Relaxed structures from a DFT study of the reaction Si-F + HCl → Si-Cl + HF of one molecule with one Si-F bond in fluorosilicate glass (SiOF) with 7% F (modelled as Si36F8O68)

They can include metastable forms, forms that only their symmetry keeps from distorting, and reference structures, such as a clean host or a free molecule. Many lattices were held, and may come from another functional. Learned potentials proposed many of the starting structures, and made any amorphous part.

A cell of the film after the reaction, with the volatile product taken out (1 Cl, 7 F, 68 O and 36 Si atoms), relaxed in r2SCAN+rVV10:
112
Lattice="11.8931 -0.1358 -0.2051 -0.1372 11.8298 0.1637 -0.206 0.1629 12.0272" pbc="T T T"
F 9.995 0.383 -0.011
O 5.87 3.351 0.044
O 11.053 3.877 0.267
Cl 3.354 0.553 0.423
Si 0.578 3.27 0.708
O 0.325 1.683 0.84
O 7.215 8.035 0.835
O 6.137 5.646 1.306
O 2.275 6.996 1.327
Si 5.562 4.133 1.423
O 3.967 4.123 1.733
O 1.291 3.877 2.006
Si 6.608 7.048 1.954
O 4.256 10.18 2.371
Si 3.436 11.577 2.414
O 6.335 3.379 2.623
O 5.298 7.751 2.576
F 9.918 2.181 2.807
Si 2.699 4.118 2.756
Si 2.066 6.991 2.924
O 1.991 11.273 3.043
O 11.682 0.375 3.13
O 4.36 0.845 3.144
O 7.731 6.807 3.098
O 0.5 7.209 3.257
Si 4.383 8.851 3.299
O 2.602 5.565 3.482
O 2.929 8.201 3.581
O -0.1 9.761 3.595
O 2.829 2.921 3.834
Si 10.568 1.235 3.892
Si 0.649 11.147 3.913
O 10.024 7.762 4.007
Si 11.59 8.134 3.97
Si 6.556 3.102 4.186
Si 3.912 1.835 4.353
O 7.621 1.928 4.397
Si 8.489 7.457 4.377
O 9.483 0.219 4.55
O 5.064 9.251 4.712
O 7.716 8.813 4.78
O 5.182 2.652 4.897
O 7.081 4.434 4.907
O 6.798 11.227 4.866
O 11.213 2.151 5.033
Si 7.995 0.544 5.104
Si 6.49 9.708 5.296
O 3.334 0.927 5.528
O 1.005 11.298 5.491
O 0.387 8.244 5.627
O 8.431 6.478 5.672
F 9.533 4.151 5.761
Si 8.168 4.922 5.981
Si 2.047 0.383 6.323
O 0.567 4.184 6.522
Si 0.022 2.663 6.629
O 7.966 0.693 6.708
O 1.254 1.659 6.885
F 6.397 9.604 6.873
Si 0.223 8.152 7.215
O 10.719 8.75 7.407
O 7.691 4.552 7.468
O 2.671 5.491 7.519
Si 1.065 5.218 7.646
O 0.229 6.592 7.6
O 10.912 2.383 7.672
O 2.452 11.328 7.699
F 11.306 11.232 7.81
O 1.436 8.886 7.987
Si 8.224 0.101 8.18
O 5.166 4.752 8.171
O 8.885 10.513 8.231
Si 10.404 10.016 8.345
Si 6.679 4.622 8.723
Si 3.838 5.526 8.651
F 9.402 6.767 8.726
Si 2.278 10.088 8.685
O 9.063 1.172 9.037
O 4.259 7.039 8.967
Si 10.366 2.114 9.147
O 0.809 4.539 9.101
O 3.742 9.554 9.073
O 6.717 11.704 9.158
O 7.102 5.927 9.599
O 6.783 3.313 9.665
O 9.963 3.516 9.846
O 10.844 9.729 9.867
O 3.244 4.846 10.012
Si 8.494 6.646 10.015
Si 4.208 8.298 9.964
O 1.499 10.538 10.03
O 11.398 1.313 10.123
Si 1.676 4.81 10.439
O 8.223 8.129 10.567
O 5.644 8.538 10.612
Si 6.401 11.664 10.743
F 4.861 11.337 10.863
O 1.229 6.244 11.045
Si 0.284 10.071 10.981
O 9.275 5.739 11.095
Si 6.884 2.859 11.227
O 3.152 8.044 11.161
O 6.813 1.247 11.297
Si 9.595 4.163 11.289
Si 7.016 8.84 11.385
O 7.217 10.449 11.449
O 1.381 3.645 11.488
Si 11.32 0.697 11.625
O 0.651 8.703 11.747
Si 1.775 7.545 11.826
O 8.283 3.398 11.854
O -0.02 11.216 12.076
